Relaxed structures: GaAs/In0.3125Ga0.6875As on In0.3125Ga0.6875As(001)

Each layer is strained to the substrate's lattice, and an alloy is one quasirandom cell.

A superlattice of the two layers (As48Ga39In9), relaxed in r2SCAN:
96
Lattice="8.1841 0 0 0 8.1841 0 0 0 33.9535" pbc="T T T"
Ga 0.027 4.105 0.706
Ga 4.071 4.107 0.719
Ga 0.026 8.169 0.663
Ga 4.072 8.17 0.708
As 6.15 0 2.041
As 2.045 4.109 2.11
As 6.144 4.093 2.058
As 2.038 8.166 2.09
Ga 6.142 2.043 3.432
Ga 6.143 6.141 3.434
Ga 2.043 2.042 3.451
Ga 2.044 6.141 3.483
As 4.097 2.043 4.818
As 8.18 2.045 4.823
As 4.104 6.14 4.829
As 8.174 6.139 4.834
Ga 4.097 0.001 6.201
Ga 8.18 0.002 6.201
Ga 4.096 4.09 6.202
Ga 8.18 4.09 6.202
As 2.045 0 7.572
As 6.139 0.001 7.579
As 2.043 4.092 7.578
As 6.141 4.09 7.584
Ga 2.042 2.042 8.953
Ga 6.141 2.042 8.954
Ga 2.043 6.141 8.955
Ga 6.141 6.141 8.956
As 4.094 2.043 10.318
As 8.181 2.035 10.336
As 4.093 6.14 10.323
As 8.182 6.148 10.341
Ga 4.094 0.003 11.696
Ga 8.18 0.003 11.742
Ga 4.094 4.089 11.686
Ga 8.18 4.089 11.694
As 2.049 4.083 13.048
As 2.07 0.008 13.092
As 6.11 0.003 13.111
As 6.132 4.09 13.068
Ga 2.063 6.118 14.423
Ga 2.065 2.067 14.461
Ga 6.113 2.067 14.476
Ga 6.112 6.118 14.468
As 0.004 2.049 15.791
As 0.019 6.134 15.756
As 4.081 2.143 15.89
As 4.061 6.047 15.854
In 0.029 4.108 17.368
Ga 4.06 4.114 17.37
In 0.035 8.167 17.361
In 4.059 8.172 17.366
As 6.043 4.181 18.801
As 2.134 4.09 18.922
As 6.141 8.095 18.889
As 2.046 0.006 19.01
In 6.124 2.067 20.32
Ga 2.061 6.123 20.339
Ga 6.121 6.119 20.286
Ga 2.064 2.064 20.357
As 4.116 6.135 21.708
As 8.159 6.119 21.686
As 4.011 2.046 21.827
As 0.083 2.056 21.803
Ga 4.096 4.125 23.129
Ga 8.179 4.123 23.127
Ga 4.095 8.147 23.13
Ga 8.178 8.146 23.128
As 6.121 0 24.545
As 6.136 4.091 24.522
As 2.047 4.191 24.461
As 2.057 8.081 24.483
In 2.066 2.058 25.945
Ga 6.118 2.062 25.941
Ga 2.062 6.121 25.922
Ga 6.121 6.122 25.927
As 0.012 6.136 27.249
As 4.078 6.053 27.335
As 8.084 2.041 27.371
As 4.189 2.142 27.459
In 0.006 4.131 28.894
Ga 4.096 4.14 28.886
In 0.007 8.138 28.898
In 4.092 8.149 28.892
As 2.145 4.097 30.406
As 6.044 4.216 30.358
As 2.053 0.004 30.506
As 6.14 8.066 30.461
Ga 2.073 2.072 31.845
In 6.124 2.075 31.834
Ga 2.069 6.12 31.84
Ga 6.12 6.114 31.885
As 0.014 6.112 33.227
As 0.098 2.069 33.291
As 4.005 2.052 33.334
As 4.082 6.133 33.27
